Relaxed surfaces of Mn2CuAl3 (Cmmm)

Miller indices refer to the conventional cell with roughly a = 3.9 Å, b = 11.8 Å, c = 3.5 Å. A slab's termination, or an adsorbate's site, needn't be the most stable one. Unless it was free, the lattice is the bulk crystal's, which may come from another functional.

A (131) slab (60 Al, 20 Cu and 40 Mn atoms), relaxed in r2SCAN:
120
Lattice="8.2587 0 0 2.6366 18.0035 0 0 0 23.0173" pbc="T T F"
Al 1.474 1.659 7.032
Al 4.156 1.676 7.025
Al 6.915 1.685 7.036
Al 4.103 10.687 7.036
Al 6.922 10.661 7.032
Al 9.604 10.678 7.025
Mn 2.786 3.931 7.108
Mn 8.274 3.938 7.066
Al 1.377 6.196 7.094
Al 4.178 6.197 7.094
Al 6.874 6.176 7.084
Mn 2.746 8.431 7.109
Mn 5.517 8.429 7.087
Mn 5.463 12.94 7.066
Mn 8.234 12.932 7.108
Al 4.063 15.177 7.084
Al 6.824 15.198 7.094
Al 9.626 15.199 7.094
Mn 2.706 17.431 7.087
Mn 8.194 17.433 7.109
Cu 5.539 3.929 7.179
Cu 8.272 8.411 7.184
Cu 2.728 12.93 7.179
Cu 5.461 17.412 7.184
Al 1.455 0.038 9.289
Al 4.197 0.03 9.298
Al 6.955 0.02 9.294
Cu 2.818 2.27 9.328
Mn 5.559 2.264 9.293
Mn 8.325 2.255 9.318
Al 1.413 4.535 9.32
Al 4.171 4.535 9.322
Al 6.923 4.539 9.322
Cu 5.534 6.771 9.33
Al 1.386 9.032 9.298
Al 4.144 9.021 9.294
Al 6.902 9.04 9.289
Mn 2.748 11.266 9.293
Mn 5.514 11.256 9.318
Cu 8.266 11.271 9.328
Al 4.112 13.54 9.322
Al 6.86 13.537 9.32
Al 9.619 13.536 9.322
Cu 2.723 15.773 9.33
Mn 2.777 6.77 9.376
Mn 8.264 6.785 9.355
Mn 5.453 15.787 9.355
Mn 8.225 15.772 9.376
Cu 0.089 0.592 11.497
Mn 2.835 0.575 11.488
Mn 5.605 0.564 11.484
Al 1.449 2.834 11.509
Al 4.208 2.827 11.506
Al 6.949 2.842 11.512
Cu 2.809 5.077 11.521
Mn 5.552 5.104 11.533
Mn 8.322 5.093 11.53
Al 1.423 7.336 11.512
Al 4.173 7.335 11.509
Al 6.923 7.335 11.505
Mn 2.794 9.566 11.484
Cu 5.537 9.594 11.497
Mn 8.282 9.577 11.488
Al 4.138 11.843 11.512
Al 6.897 11.836 11.509
Al 9.655 11.829 11.506
Mn 2.741 14.106 11.533
Mn 5.511 14.095 11.53
Cu 8.257 14.078 11.521
Al 4.112 16.336 11.505
Al 6.87 16.337 11.512
Al 9.621 16.337 11.509
Mn 5.569 7.9 13.641
Mn 2.757 16.902 13.641
Al 1.486 1.133 13.697
Al 4.234 1.13 13.695
Al 6.986 1.134 13.695
Mn 2.832 3.414 13.699
Mn 5.598 3.405 13.724
Cu 8.339 3.399 13.69
Al 1.443 5.63 13.729
Al 4.202 5.649 13.724
Al 6.96 5.639 13.719
Cu 2.812 7.899 13.687
Mn 8.34 7.885 13.662
Al 4.175 10.136 13.695
Al 6.933 10.135 13.697
Al 9.682 10.132 13.695
Mn 2.787 12.406 13.724
Cu 5.528 12.401 13.69
Mn 8.279 12.416 13.699
Al 4.149 14.64 13.719
Al 6.891 14.632 13.729
Al 9.65 14.651 13.724
Mn 5.529 16.887 13.662
Cu 8.259 16.901 13.687
Cu 5.618 1.74 15.839
Cu 8.333 6.26 15.833
Cu 2.807 10.741 15.839
Cu 5.522 15.261 15.833
Mn 8.371 1.738 15.909
Mn 2.829 6.241 15.931
Mn 5.6 6.239 15.909
Al 1.472 8.495 15.933
Al 4.168 8.473 15.924
Al 6.969 8.474 15.923
Mn 5.56 10.739 15.909
Mn 2.789 15.241 15.909
Mn 8.277 15.243 15.931
Al 4.158 17.476 15.923
Al 6.919 17.496 15.933
Al 9.615 17.475 15.924
Mn 2.883 1.73 15.951
Al 1.424 4.009 15.985
Al 4.242 3.984 15.982
Al 7.001 3.992 15.992
Mn 8.331 10.732 15.951
Al 4.19 12.994 15.992
Al 6.872 13.011 15.985
Al 9.69 12.985 15.982

A (010) slab (24 Al, 8 Cu and 16 Mn atoms), relaxed in r2SCAN with the first 16 atoms held:
48
Lattice="3.8726 0 0 0 14.2437 0 0 0 24.0713" pbc="T T F"
Al 1.936 1.78 11.061
Cu 0 3.571 11.061
Al 1.936 5.341 11.061
Cu 0 7.112 11.061
Al 1.936 8.902 11.061
Cu 0 10.693 11.061
Al 1.936 12.463 11.061
Cu 0 14.234 11.061
Mn 1.936 0.015 13.011
Al 0 1.78 13.014
Mn 1.936 3.546 13.011
Al 0 5.341 13.022
Mn 1.936 7.136 13.011
Al 0 8.902 13.014
Mn 1.936 10.668 13.011
Al 0 12.463 13.022
Mn 0 0.009 7.078
Al 1.936 1.78 7.104
Mn 0 3.552 7.078
Al 1.936 5.341 7.11
Mn 0 7.13 7.078
Al 1.936 8.902 7.104
Mn 0 10.674 7.078
Al 1.936 12.463 7.11
Mn 1.936 0.021 9.118
Al 0 1.78 9.09
Mn 1.936 3.54 9.118
Al 0 5.341 9.087
Mn 1.936 7.143 9.118
Al 0 8.902 9.09
Mn 1.936 10.662 9.118
Al 0 12.463 9.087
Mn 0 0.011 14.971
Al 1.936 1.78 15.005
Mn 0 3.55 14.971
Al 1.936 5.341 14.98
Mn 0 7.133 14.971
Al 1.936 8.902 15.005
Mn 0 10.672 14.971
Al 1.936 12.463 14.98
Cu 1.936 0.005 16.821
Cu 1.936 3.556 16.821
Cu 1.936 7.127 16.821
Cu 1.936 10.678 16.821
Al 0 1.78 16.995
Al 0 5.341 16.951
Al 0 8.902 16.995
Al 0 12.463 16.951

A (100) slab (72 Al, 24 Cu and 48 Mn atoms), relaxed in r2SCAN:
144
Lattice="11.7411 0 0 0 14.2437 0 0 0 23.9614" pbc="T T F"
Al 5.871 1.78 7.008
Al 5.871 8.902 7.008
Al 1.837 1.78 7.082
Al 9.905 1.78 7.082
Mn 3.863 3.572 7.07
Mn 7.878 3.572 7.07
Al 1.893 5.341 7.118
Al 5.871 5.341 7.096
Al 9.848 5.341 7.118
Mn 3.863 7.111 7.07
Mn 7.878 7.111 7.07
Al 1.837 8.902 7.082
Al 9.905 8.902 7.082
Mn 3.863 10.694 7.07
Mn 7.878 10.694 7.07
Al 1.893 12.463 7.118
Al 5.871 12.463 7.096
Al 9.848 12.463 7.118
Mn 3.863 14.233 7.07
Mn 7.878 14.233 7.07
Cu 0 3.582 7.304
Cu 0 7.101 7.304
Cu 0 10.704 7.304
Cu 0 14.223 7.304
Al 3.909 1.78 9.018
Al 7.832 1.78 9.018
Al 3.889 5.341 9.049
Al 7.853 5.341 9.049
Al 3.909 8.902 9.018
Al 7.832 8.902 9.018
Al 3.889 12.463 9.049
Al 7.853 12.463 9.049
Mn 1.949 0.03 9.108
Cu 5.871 0.005 9.052
Mn 9.792 0.03 9.108
Al 0 1.78 9.114
Mn 1.949 3.531 9.108
Mn 9.792 3.531 9.108
Cu 5.871 3.556 9.052
Al 0 5.341 9.12
Cu 5.871 7.127 9.052
Mn 1.949 7.152 9.108
Mn 9.792 7.152 9.108
Al 0 8.902 9.114
Mn 1.949 10.652 9.108
Cu 5.871 10.678 9.052
Mn 9.792 10.652 9.108
Al 0 12.463 9.12
Mn 3.92 0.022 11.001
Mn 7.821 0.022 11.001
Al 1.956 1.78 11.025
Al 5.871 1.78 10.975
Al 9.786 1.78 11.025
Mn 3.92 3.539 11.001
Mn 7.821 3.539 11.001
Al 1.967 5.341 11.024
Al 5.871 5.341 10.974
Al 9.774 5.341 11.024
Mn 3.92 7.144 11.001
Mn 7.821 7.144 11.001
Al 1.956 8.902 11.025
Al 5.871 8.902 10.975
Al 9.786 8.902 11.025
Mn 3.92 10.661 11.001
Mn 7.821 10.661 11.001
Al 1.967 12.463 11.024
Al 5.871 12.463 10.974
Al 9.774 12.463 11.024
Cu 0 3.573 11.054
Cu 0 7.11 11.054
Cu 0 10.695 11.054
Cu 0 14.232 11.054
Al 3.915 1.78 12.936
Al 7.826 1.78 12.936
Cu 5.871 3.573 12.908
Al 3.904 5.341 12.938
Al 7.837 5.341 12.938
Cu 5.871 7.11 12.908
Al 3.915 8.902 12.936
Al 7.826 8.902 12.936
Cu 5.871 10.695 12.908
Al 3.904 12.463 12.938
Al 7.837 12.463 12.938
Cu 5.871 14.232 12.908
Mn 1.951 0.022 12.961
Mn 9.79 0.022 12.961
Al 0 1.78 12.987
Mn 1.951 3.539 12.961
Mn 9.79 3.539 12.961
Al 0 5.341 12.987
Mn 1.951 7.144 12.961
Mn 9.79 7.144 12.961
Al 0 8.902 12.987
Mn 1.951 10.661 12.961
Mn 9.79 10.661 12.961
Al 0 12.463 12.987
Al 5.871 1.78 14.848
Al 5.871 5.341 14.841
Al 5.871 8.902 14.848
Al 5.871 12.463 14.841
Cu 0 0.005 14.909
Mn 3.921 0.03 14.853
Mn 7.82 0.03 14.853
Al 1.961 1.78 14.943
Al 9.78 1.78 14.943
Mn 3.921 3.531 14.853
Mn 7.82 3.531 14.853
Cu 0 3.556 14.909
Al 1.982 5.341 14.913
Al 9.759 5.341 14.913
Cu 0 7.127 14.909
Mn 3.921 7.152 14.853
Mn 7.82 7.152 14.853
Al 1.961 8.902 14.943
Al 9.78 8.902 14.943
Cu 0 10.678 14.909
Mn 3.921 10.652 14.853
Mn 7.82 10.652 14.853
Al 1.982 12.463 14.913
Al 9.759 12.463 14.913
Cu 5.871 3.582 16.657
Cu 5.871 7.101 16.657
Cu 5.871 10.704 16.657
Cu 5.871 14.223 16.657
Al 3.978 5.341 16.844
Al 7.763 5.341 16.844
Al 3.978 12.463 16.844
Al 7.763 12.463 16.844
Al 4.034 1.78 16.879
Al 7.707 1.78 16.879
Mn 2.008 3.572 16.892
Mn 9.734 3.572 16.892
Al 0 5.341 16.866
Mn 2.008 7.111 16.892
Mn 9.734 7.111 16.892
Al 4.034 8.902 16.879
Al 7.707 8.902 16.879
Mn 2.008 10.694 16.892
Mn 9.734 10.694 16.892
Al 0 12.463 16.866
Mn 2.008 14.233 16.892
Mn 9.734 14.233 16.892
Al 0 1.78 16.953
Al 0 8.902 16.953

A (151) slab (72 Al, 24 Cu and 48 Mn atoms), relaxed in r2SCAN with the first 64 atoms held:
144
Lattice="11.3222 0 0 1.9232 16.3521 0 0 0 24.2084" pbc="T T F"
Al 8.386 1.528 10.063
Mn 10.044 3.558 10.058
Al 11.694 5.619 10.057
Mn 2.033 7.671 10.072
Al 3.687 9.704 10.063
Mn 5.344 11.734 10.058
Al 6.994 13.795 10.057
Mn 8.656 15.847 10.072
Al 11.055 1.201 10.643
Cu 1.388 3.253 10.648
Al 3.044 5.289 10.643
Cu 4.7 7.324 10.638
Al 6.355 9.377 10.643
Cu 8.011 11.429 10.648
Al 9.667 13.465 10.643
Cu 11.322 15.5 10.638
Al 2.401 0.874 11.223
Mn 4.055 2.906 11.213
Al 5.716 4.958 11.229
Mn 7.366 7.02 11.228
Al 9.024 9.05 11.223
Mn 10.677 11.082 11.213
Al 12.339 13.135 11.229
Mn 2.667 15.196 11.228
Al 5.075 0.542 11.812
Mn 6.732 2.572 11.807
Al 8.382 4.633 11.806
Mn 10.044 6.685 11.821
Al 11.698 8.718 11.812
Mn 2.033 10.748 11.807
Al 3.683 12.809 11.806
Mn 5.344 14.861 11.821
Al 7.743 0.215 12.392
Cu 9.399 2.267 12.397
Al 11.055 4.303 12.392
Cu 1.388 6.338 12.387
Al 3.044 8.391 12.392
Cu 4.7 10.443 12.397
Al 6.355 12.479 12.392
Cu 8.011 14.514 12.387
Mn 0.743 1.92 12.962
Al 2.405 3.972 12.978
Mn 4.055 6.034 12.977
Al 5.712 8.064 12.972
Mn 7.366 10.096 12.962
Al 9.028 12.148 12.978
Mn 10.677 14.21 12.977
Al 12.335 16.24 12.972
Mn 3.421 1.585 13.556
Al 5.071 3.647 13.555
Mn 6.732 5.699 13.57
Al 8.386 7.732 13.561
Mn 10.044 9.762 13.556
Al 11.694 11.823 13.555
Mn 2.033 13.875 13.57
Al 3.687 15.908 13.561
Cu 6.088 1.281 14.146
Al 7.743 3.316 14.141
Cu 9.399 5.352 14.136
Al 11.055 7.405 14.141
Cu 1.388 9.457 14.146
Al 3.044 11.493 14.141
Cu 4.7 13.528 14.136
Al 6.355 15.581 14.141
Al 6.316 3.211 7.172
Al 9.629 7.292 7.22
Al 1.616 11.387 7.172
Al 4.929 15.468 7.22
Cu 4.862 1.04 7.328
Cu 8.184 5.126 7.329
Cu 11.485 9.216 7.328
Cu 3.485 13.302 7.329
Mn 7.394 0.801 7.703
Al 9.062 2.794 7.651
Mn 10.712 4.885 7.655
Al 1.041 6.899 7.669
Mn 2.694 8.978 7.703
Al 4.362 10.97 7.651
Mn 6.013 13.061 7.655
Al 7.664 15.075 7.669
Al 0.42 2.462 8.225
Al 7.043 10.638 8.225
Mn 10.061 0.423 8.292
Mn 2.048 4.509 8.276
Al 3.733 6.571 8.254
Mn 5.361 8.599 8.292
Mn 8.67 12.685 8.276
Al 10.356 14.747 8.254
Al 3.032 2.106 8.721
Al 6.357 6.198 8.739
Al 9.654 10.282 8.721
Al 12.98 14.374 8.739
Cu 1.337 0.098 8.891
Cu 4.65 4.193 8.861
Cu 7.96 8.274 8.891
Cu 11.272 12.369 8.861
Al 5.723 1.886 9.503
Mn 7.384 3.877 9.479
Al 9.04 5.975 9.518
Mn 10.677 8.015 9.517
Al 12.345 10.062 9.503
Mn 2.684 12.054 9.479
Al 4.34 14.151 9.518
Mn 5.978 16.191 9.517
Mn 8.764 0.916 14.678
Al 10.413 2.975 14.705
Mn 0.743 5.048 14.723
Al 2.393 7.067 14.712
Mn 4.065 9.092 14.678
Al 5.713 11.151 14.705
Mn 7.366 13.224 14.723
Al 9.016 15.244 14.712
Mn 0.113 0.604 15.322
Mn 6.736 8.78 15.322
Al 1.763 2.625 15.371
Mn 3.412 4.735 15.393
Al 5.09 6.725 15.4
Al 8.385 10.801 15.371
Mn 10.035 12.911 15.393
Al 11.712 14.902 15.4
Cu 2.775 0.305 15.844
Cu 6.096 4.381 15.841
Cu 9.397 8.481 15.844
Cu 12.718 12.557 15.841
Al 4.437 2.381 15.951
Al 7.747 6.465 15.979
Al 11.06 10.557 15.951
Al 3.047 14.641 15.979
Mn 5.399 0.03 16.464
Al 7.031 2.047 16.543
Mn 8.717 4.106 16.487
Mn 12.022 8.206 16.464
Al 2.332 10.223 16.543
Mn 4.017 12.282 16.487
Al 10.32 6.174 16.565
Al 5.62 14.35 16.565
Al 9.724 1.735 17.007
Al 5.024 9.911 17.007
Mn 11.369 3.759 17.074
Al 1.675 5.857 17.056
Mn 3.358 7.852 17.071
Mn 6.669 11.935 17.074
Al 8.298 14.033 17.056
Mn 9.981 16.028 17.071
